Relaxed structures: Pm-3m TmTl(110) on F-43m ThNiSn(110)

3 cells of TmTl(110) on 2 of ThNiSn(110), with [1-11] along [001]; the film is strained by +1.9% and +1.9% in the plane and −1.8% along its normal. The learned potential PET-MAD placed the film on the substrate, for up to three pairs of terminations. DFT then relaxed up to 6 Å on each side of the interface, with the rest of the substrate held and the rest of the film rigid, and the same atoms of each slab alone.

The interface (20 Ni, 20 Sn, 20 Th, 15 Tl and 15 Tm atoms), relaxed in r2SCAN+rVV10:
90
Lattice="0 6.5422 0 -9.2521 0 0 0 0 48" pbc="T T F"
Sn -6.945 0.121 6.896
Sn -2.319 0.121 6.896
Th -6.945 3.347 7.011
Th -2.319 3.347 7.011
Ni -4.631 1.612 7.153
Ni -0.005 1.612 7.153
Th -4.629 0.032 9.227
Th -0.003 0.032 9.227
Sn -4.626 3.307 9.265
Sn 0 3.307 9.265
Ni -6.943 4.886 9.25
Ni -2.317 4.886 9.25
Sn -6.939 0 11.573
Sn -2.313 0 11.573
Ni -4.626 1.636 11.573
Ni 0 1.636 11.573
Th -6.939 3.271 11.573
Th -2.313 3.271 11.573
Th -4.626 0 13.886
Th 0 0 13.886
Sn -4.626 3.271 13.886
Sn 0 3.271 13.886
Ni -6.939 4.907 13.886
Ni -2.313 4.907 13.886
Sn -6.939 0 16.199
Sn -2.313 0 16.199
Ni -4.626 1.636 16.199
Ni 0 1.636 16.199
Th -6.939 3.271 16.199
Th -2.313 3.271 16.199
Th -4.626 0 18.512
Th 0 0 18.512
Sn -4.626 3.271 18.512
Sn 0 3.271 18.512
Ni -6.939 4.907 18.512
Ni -2.313 4.907 18.512
Sn -6.939 0 20.825
Sn -2.313 0 20.825
Ni -4.626 1.636 20.825
Ni 0 1.636 20.825
Th -6.939 3.271 20.825
Th -2.313 3.271 20.825
Th -4.626 0 23.138
Th 0 0 23.138
Sn -4.626 3.271 23.138
Sn 0 3.271 23.138
Ni -6.939 4.907 23.138
Ni -2.313 4.907 23.138
Ni -9.232 1.621 25.402
Ni -4.638 1.617 25.417
Sn -2.334 6.518 25.405
Sn -6.931 0.027 25.461
Th -6.941 3.315 25.488
Th -2.31 3.253 25.464
Th -0.067 6.461 27.635
Th -4.585 0.167 27.717
Ni -2.354 4.869 27.672
Sn -9.216 3.18 27.774
Sn -4.623 3.458 27.83
Ni -6.848 5.06 27.88
Tm -2.141 3.197 29.95
Tl -2.119 6.477 30.177
Tl -8.288 4.653 30.317
Tm -8.181 1.401 30.376
Tl -5.11 1.908 30.485
Tm -5.302 5.117 30.478
Tm -0.635 5.202 32.834
Tm -3.616 0.762 32.921
Tl -0.655 1.983 32.92
Tm -6.8 3.058 32.97
Tl -3.627 4.025 32.953
Tl -6.821 6.365 32.979
Tm -8.346 0.816 35.529
Tl -5.262 1.907 35.529
Tm -2.178 2.997 35.529
Tl -8.346 4.087 35.529
Tm -5.262 5.178 35.529
Tl -2.178 6.268 35.529
Tm -3.719 0.82 38.166
Tl -0.633 1.917 38.164
Tm -6.803 3 38.166
Tl -3.717 4.098 38.164
Tm -0.634 5.181 38.166
Tl -6.801 6.278 38.164
Tm -8.348 0.822 40.818
Tm -2.18 3.003 40.818
Tm -5.264 5.184 40.818
Tl -5.263 1.909 40.936
Tl -8.347 4.09 40.936
Tl -2.179 6.27 40.936

The strained slab of Pm-3m TmTl(110) alone (15 Tl and 15 Tm atoms), relaxed in r2SCAN+rVV10:
30
Lattice="0 6.5422 0 -9.2521 0 0 0 0 24" pbc="T T F"
Tl -5.245 1.826 6.633
Tl -8.334 4.016 6.634
Tl -2.161 6.195 6.636
Tm -8.341 0.723 6.793
Tm -2.178 2.899 6.809
Tm -5.265 5.073 6.802
Tm -3.781 0.631 9.398
Tl -0.695 1.717 9.398
Tm -6.863 2.814 9.398
Tl -3.783 3.9 9.401
Tm -0.697 4.994 9.396
Tl -6.868 6.083 9.397
Tm -8.438 0.581 11.984
Tl -5.354 1.672 11.984
Tm -2.269 2.762 11.984
Tl -8.438 3.852 11.984
Tm -5.354 4.943 11.984
Tl -2.269 6.033 11.984
Tm -3.81 0.585 14.621
Tl -0.725 1.682 14.619
Tm -6.894 2.766 14.621
Tl -3.809 3.863 14.619
Tm -0.726 4.946 14.621
Tl -6.893 6.043 14.619
Tm -8.44 0.587 17.272
Tm -2.272 2.768 17.272
Tm -5.356 4.949 17.272
Tl -5.355 1.674 17.39
Tl -8.439 3.855 17.39
Tl -2.271 6.035 17.39
